Relaxed point defects in Cu2LiAsS4 (I-42m)

Each is one defect in a periodic cell, named by the atoms that it adds and removes. Nearby atoms may have rearranged, and its site needn't be the most stable one. Unless it was free, the lattice is the bulk crystal's, which may come from another functional.

One S vacancy (As6Cu12Li6S23, charge -2), relaxed in r2SCAN:
47
Lattice="2.7249 -8.1748 -5.0647 2.7249 8.1748 -5.0647 8.1748 -2.7249 5.0647" pbc="T T T"
S 6.648 -1.164 -8.725
Cu 5.421 -2.597 -7.477
S 6.759 -4.129 -6.402
S 9.569 -1.356 -6.424
S 4.091 4.103 -6.4
S 4.136 -1.309 -6.107
As 5.583 0.155 -5.162
As 5.477 -5.432 -5.112
Li 8.139 -2.69 -4.988
As 10.857 -0.078 -4.975
Li 2.674 -2.791 -4.943
Li 2.752 2.707 -4.935
As 5.35 5.403 -4.947
S 9.394 1.379 -3.878
S 6.833 3.948 -3.885
S 6.804 -6.679 -3.76
S 4.238 -4.203 -3.657
S 9.692 -4.118 -3.707
S 12.417 -1.533 -3.68
S 6.685 -1.222 -3.731
S 4.208 1.222 -3.709
Cu 5.759 -8.384 -2.899
Cu 2.5 -5.212 -2.847
Cu 2.744 -0.091 -2.556
Cu 10.804 2.618 -2.58
Cu 8.086 5.364 -2.606
Cu 8.252 -5.436 -2.513
Cu 5.42 -2.651 -2.516
Cu 8.158 0.026 -2.513
Cu 5.482 2.707 -2.518
Cu 11.016 -2.717 -2.368
S 6.982 -3.905 -1.41
S 1.511 1.495 -1.421
S 9.42 -6.935 -1.271
S 3.931 -1.519 -1.265
S 9.501 -1.398 -1.286
S 9.419 3.964 -1.329
S 6.9 1.453 -1.232
Li 5.519 -5.391 -0.302
As 8.207 -2.692 -0.001
Li 5.433 -0.056 -0.032
As 8.178 2.755 0.041
S 6.889 -1.475 1.323
S 9.376 -4.01 1.367
S 9.45 1.525 1.373
Cu 8.135 0.018 2.527
Li 8.201 -2.692 4.861

One interstitial S atom (As6Cu12Li6S25, charge -2), loosely relaxed in r2SCAN:
49
Lattice="2.7249 -8.1748 -5.0647 2.7249 8.1748 -5.0647 8.1748 -2.7249 5.0647" pbc="T T T"
Cu 7.456 0.164 -7.858
Cu 5.453 -2.732 -7.625
S 6.775 -4.162 -6.413
S 4.24 -1.248 -6.354
S 8.523 -1.226 -6.375
S 6.621 1.478 -6.322
S 4.303 4.379 -6.261
As 5.432 -5.396 -5.102
Li 2.766 -2.734 -5.119
As 5.451 0.087 -5.056
Li 2.847 2.839 -5.137
As 10.906 -0.124 -5.036
Li 8.009 -2.922 -4.845
S 6.844 3.727 -4.006
S 3.815 6.804 -4.038
S 6.562 -6.741 -3.753
S 4.23 -4.054 -3.76
S 9.711 -4.215 -3.704
S 6.754 -1.125 -3.707
S 4.155 1.298 -3.746
S 9.813 1.347 -3.695
S 12.347 -1.133 -3.631
Cu 8.324 4.855 -2.849
Cu 8.153 -5.605 -2.566
Cu 11.033 -2.688 -2.586
Cu 2.759 -5.161 -2.473
Cu 5.518 -2.653 -2.531
Cu 2.78 -0.029 -2.487
Cu 8.283 0.127 -2.537
Cu 5.516 2.7 -2.499
S 7.056 -3.945 -1.448
S 9.572 -1.403 -1.393
S 1.486 1.497 -1.389
S 9.493 -6.908 -1.268
S 4.141 -1.373 -1.271
S 6.909 1.408 -1.216
S 9.504 3.983 -1.243
Li 5.794 -5.591 -0.172
Li 10.794 -10.623 -0.109
As 8.375 -2.741 -0.093
As 8.213 2.705 0.02
As 2.912 -2.568 0.235
Li 5.495 -0.009 0.222
S 9.581 -4.014 1.287
S 7.068 -1.633 1.252
S 9.445 1.408 1.314
S 4.359 -1.479 2.252
Cu 8.113 -0.024 2.512
Cu 8.317 -5.362 2.608

One interstitial S atom (As6Cu12Li6S25, charge -1, atomic moments summing to 0.8 μB), loosely relaxed in r2SCAN:
49
Lattice="2.7249 -8.1748 -5.0647 2.7249 8.1748 -5.0647 8.1748 -2.7249 5.0647" pbc="T T T"
Cu 7.541 0.199 -7.856
Cu 5.462 -2.734 -7.629
S 6.748 -4.183 -6.395
S 8.518 -1.32 -6.425
S 4.262 -1.242 -6.363
S 6.67 1.467 -6.287
S 4.295 4.365 -6.291
As 5.409 -5.399 -5.108
Li 2.839 2.835 -5.131
As 10.901 -0.131 -5.018
As 5.457 0.078 -5.047
Li 7.984 -2.964 -4.788
S 6.803 3.773 -3.956
S 3.833 6.812 -4.024
S 4.232 -4.056 -3.776
S 6.574 -6.671 -3.743
S 9.734 -4.199 -3.689
S 6.767 -1.123 -3.707
S 4.159 1.293 -3.747
S 9.81 1.338 -3.687
S 12.359 -1.129 -3.633
Cu 8.347 4.892 -2.871
Cu 8.185 -5.548 -2.563
Cu 11.052 -2.672 -2.57
Cu 5.525 -2.65 -2.532
Cu 2.776 -0.028 -2.492
Cu 8.285 0.126 -2.523
Cu 5.493 2.684 -2.497
Cu 2.791 -5.202 -2.446
S 7.042 -3.94 -1.422
S 9.573 -1.403 -1.387
S 1.484 1.492 -1.393
S 9.455 -6.931 -1.288
S 4.136 -1.372 -1.275
S 9.5 3.975 -1.251
S 6.912 1.415 -1.217
Li 10.791 -10.634 -0.117
Li 5.785 -5.559 -0.124
Li 10.933 -5.473 -0.094
As 8.382 -2.741 -0.097
As 8.206 2.7 0.03
As 2.859 -2.555 0.181
Li 5.487 0.012 0.211
S 9.589 -4.017 1.271
S 7.081 -1.619 1.257
S 9.446 1.413 1.317
S 4.288 -1.53 2.18
Cu 8.109 -0.024 2.517
Cu 8.312 -5.356 2.587

One interstitial S atom (As6Cu12Li6S25, charge -3, atomic moments summing to 0.8 μB), loosely relaxed in r2SCAN:
49
Lattice="2.7249 -8.1748 -5.0647 2.7249 8.1748 -5.0647 8.1748 -2.7249 5.0647" pbc="T T T"
Cu 7.457 0.168 -7.815
Cu 5.446 -2.705 -7.618
S 6.769 -4.169 -6.435
S 8.513 -1.256 -6.332
S 4.217 -1.249 -6.333
S 6.582 1.492 -6.322
S 4.276 4.367 -6.257
As 5.439 -5.394 -5.093
Li 2.777 -2.713 -5.084
As 10.917 -0.149 -5.128
As 5.447 0.093 -5.055
Li 2.844 2.835 -5.148
Li 8.006 -2.944 -4.85
S 6.924 3.657 -3.955
S 3.756 6.876 -4.024
S 4.149 1.308 -3.752
S 6.571 -6.727 -3.725
S 9.726 -4.207 -3.719
S 4.219 -4.051 -3.745
S 6.747 -1.143 -3.718
S 12.333 -1.131 -3.679
S 9.817 1.301 -3.747
Cu 8.355 4.904 -2.859
Cu 8.182 -5.586 -2.574
Cu 11.048 -2.685 -2.601
Cu 8.275 0.114 -2.561
Cu 2.728 -5.148 -2.494
Cu 5.504 -2.649 -2.517
Cu 2.779 -0.028 -2.493
Cu 5.535 2.667 -2.492
S 7.05 -3.947 -1.447
S 9.573 -1.413 -1.404
S 1.482 1.492 -1.385
S 9.544 -6.856 -1.267
S 4.137 -1.355 -1.268
S 9.505 3.961 -1.276
S 6.911 1.369 -1.194
Li 5.777 -5.621 -0.181
Li 10.757 -10.645 -0.146
As 8.368 -2.74 -0.088
As 8.222 2.703 -0.004
Li 5.459 -0.029 0.243
As 2.894 -2.574 0.292
S 9.568 -4.013 1.302
S 7.086 -1.611 1.266
S 9.468 1.422 1.301
S 4.42 -1.404 2.321
Cu 8.139 0.004 2.512
Cu 8.308 -5.397 2.577

One interstitial As atom (As7Cu12Li6S24, charge +3), loosely relaxed in r2SCAN:
49
Lattice="2.7249 -8.1748 -5.0647 2.7249 8.1748 -5.0647 8.1748 -2.7249 5.0647" pbc="T T T"
Cu 8.042 0.066 -7.564
Cu 5.404 -2.727 -7.55
S 6.687 -4.204 -6.362
S 4.197 -1.235 -6.385
S 4.134 4.132 -6.394
S 6.712 1.328 -6.309
S 9.634 -1.264 -6.22
As 5.354 -5.409 -5.106
Li 2.76 -2.701 -5.095
As 5.357 5.381 -5.101
Li 2.77 -8.093 -4.977
Li 8.066 -2.827 -4.954
As 5.447 0.003 -5.04
Li 8.215 2.742 -4.998
S 6.722 -6.639 -3.755
S 9.673 -4.173 -3.754
S 4.163 -4.168 -3.744
S 6.709 -1.248 -3.721
S 12.175 -1.235 -3.714
S 4.179 1.26 -3.744
S 9.669 1.275 -3.723
S 6.633 4.142 -3.694
S 4.142 6.68 -3.706
Cu 8.238 -0.078 -2.553
Cu 8.295 5.23 -2.552
Cu 2.73 -5.44 -2.522
Cu 8.212 -5.418 -2.537
Cu 5.463 -2.729 -2.546
Cu 10.937 -2.72 -2.537
Cu 2.738 -0.022 -2.53
Cu 5.392 2.674 -2.477
S 7.103 1.583 -1.486
S 9.471 -6.886 -1.348
S 6.899 -4.009 -1.329
S 3.976 -1.507 -1.313
S 9.466 -1.491 -1.321
S 1.447 1.43 -1.33
S 9.582 4.019 -1.221
Li 5.553 0.29 -0.398
As 8.243 -2.805 -0.07
Li 10.874 -0.036 0.024
As 8.231 2.759 0.013
As 8.277 -8.068 0.072
S 9.465 -4.009 1.305
S 6.983 -1.458 1.324
S 9.459 1.464 1.305
As 4.45 -1.084 1.517
Cu 8.199 -5.436 2.536
Cu 8.204 0.026 2.544

One interstitial As atom (As7Cu12Li6S24, charge +1), loosely relaxed in r2SCAN:
49
Lattice="2.7249 -8.1748 -5.0647 2.7249 8.1748 -5.0647 8.1748 -2.7249 5.0647" pbc="T T T"
Li 5.425 0.051 -9.983
Cu 8.077 -0.056 -7.589
Cu 5.337 2.717 -7.563
Cu 5.379 -2.859 -7.49
S 6.667 1.264 -6.373
S 4.024 4.164 -6.388
S 6.735 -4.281 -6.291
S 4.219 -1.336 -6.3
S 9.498 -1.304 -6.317
Li 8.113 2.743 -5.078
As 5.311 5.437 -5.1
As 5.432 -5.546 -5.029
Li 2.778 -2.805 -5.024
As 10.777 -0.066 -4.98
As 5.475 -0.023 -5.024
Li 8.186 -2.889 -4.902
S 9.949 -4.314 -3.885
S 6.711 -6.858 -3.792
S 6.647 4.252 -3.805
S 4.176 -4.299 -3.715
S 6.72 -1.285 -3.695
S 12.066 -1.297 -3.683
S 4.265 1.276 -3.692
S 9.602 1.303 -3.735
S 4.059 6.627 -3.703
Cu 5.441 -2.783 -2.571
Cu 2.752 0.001 -2.602
Cu 10.961 -2.882 -2.483
Cu 8.196 -0.032 -2.515
Cu 5.547 2.756 -2.458
Cu 8.043 -5.649 -2.4
S 9.626 4.662 -1.829
S 6.896 -4.048 -1.387
S 3.881 -1.587 -1.42
S 9.484 -1.534 -1.386
S 7.279 1.702 -1.422
S 9.42 -7.03 -1.158
S 1.492 1.238 -1.177
As 9.084 3.074 -0.539
Li 5.34 0.017 -0.447
As 8.187 -2.76 -0.119
Li 10.858 -0.133 0.064
S 6.895 -1.307 1.016
As 7.247 1.528 1.102
S 9.496 -3.963 1.192
S 9.445 1.139 1.582
Cu 5.235 -2.346 2.21
Cu 8.156 -5.292 2.525
Cu 8.129 -0.311 2.793

One interstitial As atom (As7Cu12Li6S24, charge +2, atomic moments summing to 0.7 μB), loosely relaxed in r2SCAN:
49
Lattice="2.7249 -8.1748 -5.0647 2.7249 8.1748 -5.0647 8.1748 -2.7249 5.0647" pbc="T T T"
Cu 5.371 -2.762 -7.6
S 6.674 -4.194 -6.383
S 4.207 -1.243 -6.41
S 4.177 4.217 -6.361
S 6.692 1.349 -6.32
S 9.48 -1.161 -6.016
As 5.356 -5.398 -5.097
As 5.438 0.001 -5.055
Li 2.737 2.717 -5.065
Li 2.734 -8.089 -5.037
Li 8.015 -2.898 -4.909
S 6.694 -6.651 -3.777
S 4.167 -4.11 -3.755
S 4.158 1.245 -3.763
S 6.628 4.052 -3.768
S 4.073 6.662 -3.764
S 9.682 -4.187 -3.745
S 6.713 -1.235 -3.731
S 12.22 -1.199 -3.695
S 9.696 1.329 -3.646
Cu 5.151 -8.032 -2.693
Cu 8.205 -5.431 -2.557
Cu 10.959 -2.712 -2.577
Cu 2.759 -5.369 -2.497
Cu 5.476 -2.704 -2.512
Cu 2.746 -0.028 -2.503
Cu 8.218 -0.034 -2.545
Cu 5.371 2.672 -2.491
S 9.447 -6.924 -1.359
S 9.505 -1.473 -1.355
S 6.996 1.518 -1.419
S 6.945 -3.999 -1.345
S 4.042 -1.446 -1.266
S 1.447 1.438 -1.335
S 9.517 4.042 -1.24
Li 10.945 -5.452 -0.093
As 8.315 -2.804 -0.079
Li 5.545 0.169 -0.141
Li 5.537 -5.472 -0.006
As 2.717 -2.717 -0.016
As 8.189 2.733 -0.013
As 8.288 -8.028 0.14
S 7.014 -1.515 1.234
S 9.549 -4.041 1.278
S 9.415 1.429 1.28
As 4.484 -1.072 1.979
Cu 5.703 -3.158 2.152
Cu 8.196 -0.022 2.519
Cu 8.236 -5.348 2.576

S in place of one Li atom (As6Cu12Li5S25, charge +1), loosely relaxed in r2SCAN:
48
Lattice="2.7249 -8.1748 -5.0647 2.7249 8.1748 -5.0647 8.1748 -2.7249 5.0647" pbc="T T T"
Cu 5.534 -2.705 -7.646
Cu 5.519 2.696 -7.548
S 6.771 -4.147 -6.395
S 4.228 -1.314 -6.371
S 9.598 -1.256 -6.438
S 6.747 1.188 -6.395
S 4.189 4.11 -6.375
As 5.52 -5.42 -5.084
Li 2.726 -2.728 -5.055
Li 8.185 -2.689 -5.073
As 5.459 -0.022 -5.051
As 5.511 5.365 -5.067
Li 2.728 2.722 -4.961
S 13.112 -2.228 -4.859
S 4.206 6.654 -3.907
S 4.193 -4.21 -3.776
S 9.635 -4.156 -3.769
S 6.766 4.101 -3.754
S 6.721 -6.695 -3.741
S 6.719 -1.285 -3.746
S 4.205 1.229 -3.715
S 9.54 1.33 -3.703
S 12.028 -1.192 -3.606
Cu 5.426 -8.249 -2.657
Cu 8.194 -5.423 -2.547
Cu 5.467 -2.771 -2.542
Cu 2.746 -0.054 -2.498
Cu 8.128 -0.013 -2.496
Cu 5.467 2.703 -2.503
Cu 10.896 2.714 -2.456
Cu 8.16 5.414 -2.531
Cu 10.847 -2.827 -2.377
S 1.57 1.506 -1.37
S 9.436 -6.908 -1.326
S 6.935 -3.996 -1.313
S 4.033 -1.524 -1.3
S 9.441 -1.439 -1.252
S 6.862 1.405 -1.271
S 9.376 3.918 -1.316
As 8.002 -8.026 -0.089
Li 5.441 -5.454 -0.075
As 8.176 -2.747 0.036
As 8.131 2.666 0.03
Li 5.431 -0.059 0.065
S 9.446 -4.015 1.338
S 6.938 -1.489 1.358
S 9.425 1.491 1.368
Cu 8.214 -0.02 2.554

S in place of one Li atom (As6Cu12Li5S25, charge -1), loosely relaxed in r2SCAN:
48
Lattice="2.7249 -8.1748 -5.0647 2.7249 8.1748 -5.0647 8.1748 -2.7249 5.0647" pbc="T T T"
Cu 5.338 -2.797 -7.363
S 4.124 4.156 -6.497
S 9.597 -1.224 -6.407
S 6.642 1.312 -6.411
S 6.811 -4.159 -6.318
S 4.112 -1.234 -6.316
As 5.479 -5.425 -5.082
As 5.417 0.042 -5.055
Li 2.743 2.751 -5.069
As 5.478 5.323 -5.117
Li 2.699 -2.735 -5.014
Li 8.23 -2.681 -5.016
S 2.785 7.291 -4.58
S 12.156 -1.285 -3.944
S 4.213 -4.172 -3.752
S 9.694 -4.167 -3.771
S 6.717 -1.212 -3.771
S 9.551 1.345 -3.825
S 6.804 4.109 -3.805
S 6.732 -6.669 -3.726
S 4.184 1.306 -3.713
S 4.274 6.602 -3.472
Cu 2.642 -5.473 -2.674
Cu 8.22 -5.414 -2.554
Cu 5.469 -2.691 -2.558
Cu 10.954 -2.648 -2.58
Cu 5.453 -8.058 -2.5
Cu 2.699 0.057 -2.49
Cu 8.161 0.064 -2.537
Cu 5.519 2.721 -2.504
S 9.188 3.882 -1.62
S 6.96 -3.929 -1.371
S 9.476 -1.405 -1.355
S 9.438 -6.885 -1.314
S 3.98 -1.481 -1.321
S 6.835 1.375 -1.229
S 1.479 1.49 -1.239
Li 5.471 -5.421 -0.15
As 8.178 2.716 -0.055
As 8.126 -8.122 -0.009
As 8.2 -2.66 -0.027
Li 5.376 -0.055 0.062
S 9.447 -3.926 1.302
S 6.947 -1.407 1.322
S 9.47 1.466 1.318
Cu 8.175 -5.414 2.431
Cu 5.383 -2.59 2.419
Cu 8.251 0.016 2.573

S in place of one Li atom (As6Cu12Li5S25, charge -3), loosely relaxed in r2SCAN:
48
Lattice="2.7249 -8.1748 -5.0647 2.7249 8.1748 -5.0647 8.1748 -2.7249 5.0647" pbc="T T T"
S 6.269 -0.96 -9.074
Cu 5.475 -2.603 -7.696
S 9.334 -1.261 -6.803
S 6.834 -4.022 -6.542
S 4.312 4.198 -6.294
S 4.201 -1.438 -6.163
S 6.888 1.17 -6.223
As 10.862 -0.302 -5.314
As 5.502 -5.315 -5.201
Li 8.253 -2.638 -5.18
Li 2.791 2.746 -5.076
As 5.499 -0.043 -5.006
As 5.461 5.474 -4.817
S 12.819 -2.465 -4.506
S 6.87 3.953 -3.917
S 6.686 -6.605 -3.817
S 9.708 -4.096 -3.807
S 9.727 1.097 -3.848
S 4.209 -4.159 -3.729
S 6.756 -1.313 -3.703
S 4.201 1.218 -3.722
S 12.238 -1.197 -2.985
Cu 5.21 -8.069 -2.915
Cu 8.205 -5.371 -2.645
Cu 5.515 2.708 -2.562
Cu 8.05 5.372 -2.581
Cu 5.445 -2.741 -2.466
Cu 8.214 -0.009 -2.537
Cu 2.761 -0.053 -2.435
Cu 3.034 -5.374 -2.254
Cu 10.9 -2.883 -2.191
S 9.367 3.754 -1.592
S 9.361 -6.886 -1.388
S 1.56 1.583 -1.413
S 6.946 -4.004 -1.324
S 6.85 1.351 -1.259
S 4.04 -1.485 -1.207
S 9.426 -1.489 -1.226
As 8.183 2.717 -0.102
Li 5.686 -5.57 -0.003
Li 10.744 -5.584 0.1
As 8.139 -2.729 0.081
Li 5.421 -0.046 0.131
S 9.445 1.496 1.262
S 9.446 -3.993 1.388
S 6.893 -1.494 1.441
Cu 8.297 -5.631 2.454
Cu 8.168 0.066 2.523

S in place of one Li atom (As6Cu12Li5S25, charge -2, atomic moments summing to 0.8 μB), loosely relaxed in r2SCAN:
48
Lattice="2.7249 -8.1748 -5.0647 2.7249 8.1748 -5.0647 8.1748 -2.7249 5.0647" pbc="T T T"
S 6.287 -0.946 -9.017
Cu 5.417 -2.598 -7.675
S 9.41 -1.259 -6.782
S 6.805 -4.038 -6.53
S 4.3 4.193 -6.309
S 4.184 -1.443 -6.151
S 6.909 1.166 -6.194
As 5.474 -5.34 -5.221
Li 8.242 -2.631 -5.192
Li 2.79 2.744 -5.053
As 5.492 -0.048 -4.991
As 5.473 5.465 -4.844
S 12.953 -2.315 -4.406
S 6.675 -6.616 -3.855
S 6.863 3.964 -3.903
S 4.183 -4.189 -3.756
S 9.686 -4.104 -3.828
S 9.731 1.101 -3.849
S 6.746 -1.323 -3.706
S 4.203 1.216 -3.717
S 12.245 -1.252 -2.851
Cu 5.247 -8.087 -2.846
Cu 8.172 -5.377 -2.67
Cu 8.206 0 -2.556
Cu 10.984 2.555 -2.587
Cu 5.501 2.721 -2.559
Cu 8.091 5.361 -2.601
Cu 5.42 -2.758 -2.5
Cu 2.753 -0.07 -2.457
Cu 3.063 -5.38 -2.196
Cu 10.831 -2.95 -2.2
S 1.548 1.572 -1.461
S 9.408 3.825 -1.516
S 9.355 -6.882 -1.438
S 6.937 -4.004 -1.343
S 6.87 1.379 -1.286
S 4.032 -1.497 -1.227
S 9.413 -1.475 -1.234
As 8.165 -8.438 -0.263
As 8.187 2.724 -0.103
Li 5.703 -5.548 0.021
Li 10.72 -5.606 0.089
As 8.147 -2.754 0.054
Li 5.428 -0.038 0.081
S 9.447 1.503 1.252
S 9.432 -4.006 1.376
S 6.911 -1.499 1.373
Cu 8.166 0.06 2.489

S in place of one Cu atom (As6Cu11Li6S25, charge +1), relaxed in r2SCAN:
48
Lattice="2.7249 -8.1748 -5.0647 2.7249 8.1748 -5.0647 8.1748 -2.7249 5.0647" pbc="T T T"
Cu 5.444 -2.839 -7.597
Cu 8.257 -0.09 -7.599
S 4.227 4.325 -6.488
S 6.723 -4.309 -6.44
S 4.173 -1.392 -6.397
S 9.629 -1.381 -6.4
S 6.742 0.988 -6.312
As 5.303 -5.461 -5.187
Li 8.174 -2.861 -5.096
As 5.489 -0.183 -5.055
As 10.864 -0.089 -5.076
Li 2.787 2.581 -5.138
Li 8.056 2.657 -5.116
Li 13.551 -2.673 -5.043
S 9.662 -4.275 -3.752
S 4.237 1.162 -3.79
S 9.592 1.241 -3.826
S 6.527 -6.614 -3.702
S 4.09 -3.514 -3.66
S 6.819 -1.348 -3.729
S 12.111 -1.234 -3.727
S 6.672 4.186 -3.734
S 4.109 6.733 -3.71
Cu 8.111 -5.462 -2.56
Cu 10.948 -2.805 -2.577
Cu 2.742 -0.078 -2.611
Cu 5.509 2.637 -2.583
Cu 10.837 2.684 -2.615
Cu 8.212 5.37 -2.554
Cu 8.229 -0.034 -2.528
Cu 5.576 -2.455 -2.277
S 3.297 -4.622 -2.193
S 9.374 -6.998 -1.376
S 1.429 1.344 -1.416
S 6.882 -4.02 -1.278
S 9.458 -1.54 -1.343
S 6.918 1.389 -1.325
S 9.469 3.929 -1.314
S 4.007 -1.274 -1.14
Li 10.641 -5.354 -0.186
As 8.132 -2.708 -0.012
As 8.19 2.651 -0.016
As 2.747 -2.574 0.116
Li 5.443 0.175 0.203
S 9.489 1.366 1.236
S 9.383 -3.978 1.292
S 6.873 -1.467 1.298
Cu 8.188 -0.036 2.51

Li in place of one S atom (As6Cu12Li7S23, charge +1), loosely relaxed in r2SCAN:
48
Lattice="2.7249 -8.1748 -5.0647 2.7249 8.1748 -5.0647 8.1748 -2.7249 5.0647" pbc="T T T"
Cu 5.387 -2.732 -7.565
S 6.659 -4.249 -6.396
S 9.536 -1.362 -6.319
S 4.206 -1.269 -6.308
S 4.071 4.08 -6.313
As 5.608 0.145 -5.206
As 5.385 -5.518 -5.141
As 10.846 -0.033 -5.094
As 5.391 5.397 -5.087
Li 8.039 -2.812 -4.976
Li 2.752 -2.706 -5.032
Li 2.673 2.624 -4.913
S 9.626 -4.181 -3.752
S 6.649 -1.287 -3.788
S 12.093 -1.324 -3.782
S 4.175 1.158 -3.781
S 9.538 1.18 -3.787
S 6.618 4.093 -3.783
S 4.122 6.661 -3.763
S 6.683 -6.695 -3.683
S 4.209 -4.263 -3.644
Cu 5.815 -8.533 -2.911
Cu 2.36 -5.111 -2.891
Cu 2.705 -0.08 -2.585
Cu 8.21 -5.428 -2.494
Cu 10.923 -2.775 -2.465
Cu 5.445 -2.687 -2.5
Cu 8.081 -0.071 -2.533
Cu 5.379 2.623 -2.547
Cu 10.862 2.596 -2.523
Cu 8.036 5.436 -2.548
Li 5.092 -5.837 -1.795
S 1.407 1.378 -1.367
S 9.361 3.922 -1.366
S 9.414 -6.951 -1.317
S 6.902 -3.987 -1.29
S 3.928 -1.514 -1.334
S 9.449 -1.46 -1.31
S 6.851 1.406 -1.33
Li 10.833 5.382 -0.054
As 8.201 -2.695 -0.001
Li 5.414 -0.038 -0.011
As 8.101 2.673 0
Li 6.199 -4.695 0.93
S 9.356 -4.046 1.33
S 6.853 -1.512 1.316
S 9.386 1.452 1.326
Cu 8.133 -0.043 2.516

Li in place of one S atom (As6Cu12Li7S23, charge -1), loosely relaxed in r2SCAN:
48
Lattice="2.7249 -8.1748 -5.0647 2.7249 8.1748 -5.0647 8.1748 -2.7249 5.0647" pbc="T T T"
S 6.598 -0.997 -8.774
Cu 5.461 -2.496 -7.482
Li 5.496 0.348 -7.34
S 9.542 -1.363 -6.527
S 6.784 -4.059 -6.433
S 4.122 3.961 -6.397
S 4.15 -1.187 -6.099
As 10.772 -0.029 -5.155
As 5.507 -5.379 -5.146
Li 2.695 -2.747 -4.991
Li 8.15 -2.667 -4.992
As 5.585 0.176 -4.882
As 5.37 5.217 -4.867
Li 2.778 2.7 -4.823
S 12.16 -1.358 -3.891
S 9.472 1.271 -3.856
S 6.943 3.806 -3.898
S 6.828 -6.616 -3.803
S 4.248 -4.168 -3.693
S 9.714 -4.087 -3.733
S 6.7 -1.275 -3.617
S 4.192 1.195 -3.506
Cu 5.764 -8.325 -2.977
Cu 2.423 -5.114 -3.048
Cu 10.873 2.552 -2.551
Cu 8.106 5.307 -2.623
Cu 8.282 -5.393 -2.546
Cu 5.53 2.733 -2.457
Cu 5.401 -2.708 -2.417
Cu 10.957 -2.663 -2.407
Cu 2.714 -0.18 -2.41
Cu 8.172 0.011 -2.441
S 7.021 -3.926 -1.377
S 1.536 1.535 -1.415
S 9.46 3.921 -1.353
S 9.418 -6.925 -1.321
S 3.91 -1.621 -1.159
S 9.518 -1.381 -1.182
S 6.929 1.448 -1.182
Li 5.62 -5.482 -0.308
As 8.228 -2.72 0.043
Li 5.433 -0.092 -0.02
As 8.223 2.759 0.049
S 6.919 -1.496 1.344
S 9.404 -4.048 1.4
S 9.479 1.584 1.436
Cu 8.169 0.039 2.506
Li 8.139 -2.612 4.786

Li in place of one S atom (As6Cu12Li7S23, charge -3), loosely relaxed in r2SCAN:
48
Lattice="2.7249 -8.1748 -5.0647 2.7249 8.1748 -5.0647 8.1748 -2.7249 5.0647" pbc="T T T"
Cu 5.47 -2.712 -7.463
Li 5.751 0.035 -7.491
S 9.507 -1.321 -6.333
S 6.812 -4.113 -6.23
S 4.22 -1.257 -6.148
As 5.394 5.237 -5.179
As 5.447 -5.386 -5.008
As 5.617 0.152 -4.957
Li 8.195 -2.648 -4.853
As 10.674 0.075 -4.867
Li 2.729 2.695 -4.718
S 9.029 1.591 -4.283
S 12.746 -1.712 -4.044
S 6.702 4.095 -3.762
S 4.194 6.629 -3.805
S 6.73 -6.587 -3.58
S 9.738 -4.085 -3.611
S 6.708 -1.223 -3.577
S 4.19 1.173 -3.574
S 4.17 -4.115 -3.5
Cu 2.41 -5.269 -3.056
Cu 5.839 -8.461 -2.957
Cu 10.526 2.53 -2.82
Cu 11.17 -2.618 -2.675
Cu 8.236 0.172 -2.651
Cu 8.263 -5.349 -2.41
Cu 2.711 -0.216 -2.438
Cu 5.455 2.695 -2.42
Cu 8.078 5.391 -2.448
Cu 5.407 -2.596 -2.312
S 10.129 -0.797 -1.76
S 11.603 0.782 -1.785
S 1.612 1.568 -1.46
S 9.403 3.879 -1.355
S 7.069 -3.782 -1.285
S 9.353 -6.899 -1.205
S 6.92 1.421 -1.166
S 4.04 -1.39 -1.026
Li 5.225 -5.012 -0.525
Li 0.338 -0.251 -0.432
Li 10.818 -5.456 0.135
As 8.359 -2.56 0.11
As 8.187 2.755 0.088
Li 5.54 0.047 0.269
S 9.314 -4.117 1.513
S 6.876 -1.539 1.478
S 9.393 1.493 1.47
Cu 8.047 -0.044 2.695

Li in place of one S atom (As6Cu12Li7S23, charge -2, atomic moments summing to 0.8 μB), loosely relaxed in r2SCAN:
48
Lattice="2.7249 -8.1748 -5.0647 2.7249 8.1748 -5.0647 8.1748 -2.7249 5.0647" pbc="T T T"
S 6.532 -0.917 -8.789
Cu 5.48 -2.477 -7.499
Li 5.464 0.42 -7.357
S 9.409 -1.53 -6.658
S 6.802 -4.039 -6.46
S 4.15 3.945 -6.37
S 4.158 -1.182 -6.095
As 5.518 -5.371 -5.153
As 10.74 -0.041 -5.232
Li 2.712 -2.726 -4.978
Li 8.132 -2.67 -5.005
As 5.592 0.175 -4.881
Li 2.786 2.694 -4.822
As 5.365 5.182 -4.802
S 6.956 3.723 -3.982
S 6.828 -6.614 -3.774
S 12.118 -1.307 -3.844
S 9.508 1.26 -3.802
S 4.252 -4.143 -3.699
S 9.723 -4.068 -3.749
S 6.694 -1.279 -3.601
S 4.186 1.178 -3.496
Cu 5.75 -8.346 -3.033
Cu 2.438 -5.095 -3.048
Cu 8.091 5.243 -2.686
Cu 8.313 -5.391 -2.553
Cu 10.906 2.546 -2.515
Cu 5.536 2.724 -2.475
Cu 5.383 -2.702 -2.377
Cu 10.945 -2.663 -2.388
Cu 2.707 -0.191 -2.37
Cu 8.174 0.005 -2.426
S 7.038 -3.922 -1.389
S 1.526 1.543 -1.419
S 9.462 3.929 -1.364
S 9.508 -6.841 -1.314
S 9.515 -1.383 -1.167
S 6.925 1.452 -1.167
S 3.901 -1.624 -1.106
Li 5.71 -5.536 -0.305
Li 5.428 -0.091 0.018
As 8.235 2.771 0.043
As 8.231 -2.727 0.058
S 9.414 -4.054 1.419
S 6.917 -1.514 1.367
S 9.502 1.587 1.411
Cu 8.168 0.052 2.497
Li 8.063 -2.54 4.805
